Relaxed structures: Pnma BaCu2S2(100) on Cmc21 Bi2SiO5(110)

2 cells of BaCu2S2(100) on 2 of Bi2SiO5(110), with [010] along [1-10]; the film is strained by +2.9% and +0.5% in the plane and −1.5% along its normal. The learned potential PET-MAD placed the film on the substrate, for up to three pairs of terminations. DFT then relaxed up to 6 Å on each side of the interface, with the rest of the substrate held and the rest of the film rigid, and the same atoms of each slab alone.

The strained slab of Pnma BaCu2S2(100) alone (20 Ba, 40 Cu and 40 S atoms), relaxed in r2SCAN+rVV10:
100
Lattice="0 8.0458 0 -10.6202 0 0 0 0 34.56" pbc="T T F"
Cu -4.32 1.044 6.513
Cu -4.324 5.066 6.512
S -5.398 3.055 6.746
S -5.398 7.078 6.746
Cu -10.419 1.041 6.85
Cu -10.419 5.064 6.85
S -1.97 1.042 7.065
S -1.971 5.065 7.064
Cu -7.595 3.053 7.474
Cu -7.595 7.076 7.474
Cu -3.178 3.056 7.62
Cu -3.178 7.077 7.621
S -8.567 1.042 8.043
S -8.567 5.064 8.042
Ba -0.37 3.053 9.103
Ba -0.37 7.076 9.103
Ba -5.58 1.043 9.302
Ba -5.58 5.066 9.302
S -3.303 3.053 10.064
S -3.303 7.075 10.064
Cu -8.596 1.042 10.662
Cu -8.595 5.065 10.663
Cu -2.533 1.042 10.884
Cu -2.533 5.064 10.885
S -7.315 3.048 11.274
S -7.315 7.071 11.274
S -0.242 1.041 11.551
S -0.242 5.064 11.551
Cu -5.001 3.07 11.948
Cu -5.001 7.093 11.948
Cu -9.573 3.066 12.14
Cu -9.573 7.088 12.14
S -4.219 1.043 12.834
S -4.219 5.066 12.834
Ba -1.9 3.055 13.548
Ba -1.9 7.078 13.548
Ba -7.21 1.046 13.799
Ba -7.21 5.069 13.799
S -9.531 3.055 14.515
S -9.531 7.078 14.515
Cu -4.263 1.049 15.209
Cu -4.263 5.072 15.209
Cu -10.31 1.057 15.402
Cu -10.31 5.08 15.402
S -5.55 3.051 15.798
S -5.55 7.074 15.798
S -2.005 1.039 16.076
S -2.005 5.062 16.076
Cu -7.862 3.037 16.472
Cu -7.862 7.059 16.472
Cu -3.3 3.033 16.666
Cu -3.3 7.055 16.666
S -8.649 1.039 17.354
S -8.649 5.062 17.354
Ba -0.349 3.047 18.069
Ba -0.349 7.07 18.069
Ba -5.658 1.033 18.327
Ba -5.658 5.056 18.327
S -3.337 3.046 19.043
S -3.337 7.069 19.043
Cu -8.61 1.022 19.729
Cu -8.61 5.045 19.729
Cu -2.553 1.019 19.921
Cu -2.553 5.042 19.921
S -7.315 3.048 20.322
S -7.315 7.071 20.322
S -0.242 1.041 20.598
S -0.242 5.064 20.598
Cu -5.001 3.07 20.996
Cu -5.001 7.093 20.996
Cu -9.573 3.066 21.187
Cu -9.573 7.088 21.187
S -4.219 1.043 21.882
S -4.219 5.066 21.882
Ba -1.9 3.055 22.596
Ba -1.9 7.078 22.596
Ba -7.208 1.044 22.89
Ba -7.208 5.066 22.89
S -9.522 3.06 23.538
S -9.522 7.082 23.538
Cu -4.262 1.028 24.226
Cu -4.262 5.051 24.226
Cu -10.177 1.047 24.451
Cu -10.177 5.07 24.451
S -5.537 3.053 24.87
S -5.537 7.076 24.87
S -1.967 1.044 25.036
S -1.967 5.067 25.036
Cu -3.312 3.038 25.727
Cu -3.312 7.061 25.727
Cu -7.717 3.059 25.785
Cu -7.717 7.082 25.785
S -8.625 1.049 26.494
S -8.625 5.072 26.494
Ba -0.413 3.06 26.947
Ba -0.413 7.083 26.947
Ba -5.331 1.039 27.413
Ba -5.331 5.062 27.413
S -3.25 3.053 28.033
S -3.25 7.075 28.033
